Relaxed structures: Pm-3m TmTl(110) on Im-3m V(110)

2 cells of TmTl(110) on 6 of V(110), with [1-10] along [1-1-1]; the film is strained by −1.6% and −1.6% in the plane and +1.8% along its normal. The learned potential PET-MAD placed the film on the substrate, for up to three pairs of terminations. DFT then relaxed up to 6 Å on each side of the interface, with the rest of the substrate held and the rest of the film rigid, and the same atoms of each slab alone.

The interface (10 Tl, 10 Tm and 36 V atoms), relaxed in r2SCAN+rVV10:
56
Lattice="-5.1596 0 0 0 -7.2968 0 0 0 38.4" pbc="T T F"
V -4.297 -6.093 7.205
V -1.717 -6.093 7.205
V -5.157 -3.66 7.205
V -2.577 -3.66 7.205
V -3.437 -1.228 7.205
V -0.857 -1.228 7.205
V -3.439 -4.874 9.17
V -0.859 -4.874 9.17
V -4.299 -2.441 9.17
V -1.719 -2.441 9.17
V -5.159 -0.009 9.17
V -2.579 -0.009 9.17
V -4.3 -6.082 11.305
V -1.721 -6.082 11.305
V -2.58 -3.65 11.305
V -0.001 -3.65 11.305
V -3.44 -1.218 11.305
V -0.861 -1.218 11.305
V -5.157 -7.272 13.382
V -3.434 -4.884 13.384
V -0.854 -4.855 13.398
V -4.296 -2.43 13.35
V -1.716 -2.432 13.372
V -2.578 -0.006 13.399
V -3.431 -1.172 15.449
V -4.292 -6.072 15.501
V -1.711 -6.075 15.502
V -5.152 -3.681 15.454
V -2.537 -3.668 15.515
V -0.885 -1.186 15.513
V -4.29 -2.412 17.206
V -3.367 -4.815 17.58
V -0.726 -4.818 17.567
V -2.694 -0.037 17.564
V -0.038 -0.021 17.584
V -1.705 -2.426 17.66
Tm -4.239 -2.404 19.923
Tm -4.23 -6.063 20.144
Tl -1.712 -4.187 20.128
Tl -1.61 -0.625 20.106
Tm -1.599 -2.397 22.744
Tm -1.599 -6.048 22.77
Tl -4.188 -4.198 22.851
Tl -4.17 -0.601 22.861
Tm -4.147 -6.048 25.5
Tl -1.567 -4.224 25.5
Tm -4.147 -2.4 25.5
Tl -1.567 -0.576 25.5
Tm -1.569 -6.05 28.218
Tm -1.569 -2.401 28.218
Tl -4.146 -4.225 28.254
Tl -4.146 -0.577 28.254
Tm -4.158 -6.066 31.005
Tm -4.158 -2.417 31.005
Tl -1.58 -4.241 31.085
Tl -1.58 -0.592 31.085

The strained slab of Pm-3m TmTl(110) alone (10 Tl and 10 Tm atoms), relaxed in r2SCAN+rVV10:
20
Lattice="-5.1596 0 0 0 -7.2968 0 0 0 25.6" pbc="T T F"
Tl -1.48 -4.236 7.243
Tl -1.48 -0.588 7.243
Tm -4.051 -6.061 7.38
Tm -4.051 -2.413 7.381
Tm -1.391 -6.053 10.093
Tl -3.97 -4.229 10.107
Tm -1.391 -2.404 10.092
Tl -3.97 -0.581 10.107
Tm -3.893 -6.042 12.795
Tl -1.313 -4.218 12.795
Tm -3.893 -2.394 12.795
Tl -1.313 -0.57 12.795
Tm -1.315 -6.044 15.513
Tl -3.892 -4.219 15.549
Tm -1.315 -2.396 15.513
Tl -3.892 -0.571 15.549
Tm -3.903 -6.06 18.3
Tm -3.903 -2.411 18.3
Tl -1.326 -4.235 18.38
Tl -1.326 -0.586 18.38
